Relaxed surfaces of AcN2 (C2/c)

Miller indices refer to the conventional cell with roughly a = 7.0 Å, b = 4.2 Å, c = 6.7 Å, beta = 103.5°. A slab's termination, or an adsorbate's site, needn't be the most stable one. Unless it was free, the lattice is the bulk crystal's, which may come from another functional.

A (10-1) slab with OH added as an adsorbate (Ac12HN24O), relaxed in RPBE with the first 24 atoms held:
38
Lattice="8.5974 0 0 0 8.6054 0 0 0 21.2351" pbc="T T F"
N 2.712 2.731 6.641
N 7.011 2.731 6.641
N 3.674 3.603 6.632
N 7.972 3.603 6.632
N 3.736 7.034 6.641
N 8.034 7.034 6.641
N 2.775 7.906 6.632
N 7.073 7.906 6.632
Ac 0.918 1.026 6.803
Ac 5.217 1.026 6.803
Ac 1.231 5.329 6.803
Ac 5.53 5.329 6.803
N 1.572 0.653 9.37
N 5.87 0.653 9.37
N 0.578 1.582 9.365
N 4.876 1.582 9.365
Ac 3.063 3.269 9.368
Ac 7.361 3.269 9.368
N 0.578 4.955 9.37
N 4.876 4.955 9.37
N 1.572 5.885 9.365
N 5.87 5.885 9.365
Ac 3.385 7.571 9.368
Ac 7.684 7.571 9.368
Ac 5.518 1.189 11.943
Ac 0.961 5.476 11.949
Ac 5.157 5.45 11.955
N 3.726 2.94 12.075
N 7.978 2.918 12.087
N 2.755 3.809 12.071
N 7.024 3.768 12.09
N 2.819 7.175 12.08
N 7.047 7.185 12.115
N 3.779 8.045 12.073
N 7.992 8.03 12.111
Ac 1.315 1.191 12.302
O 1.374 1.139 14.564
H 1.339 1.094 15.526
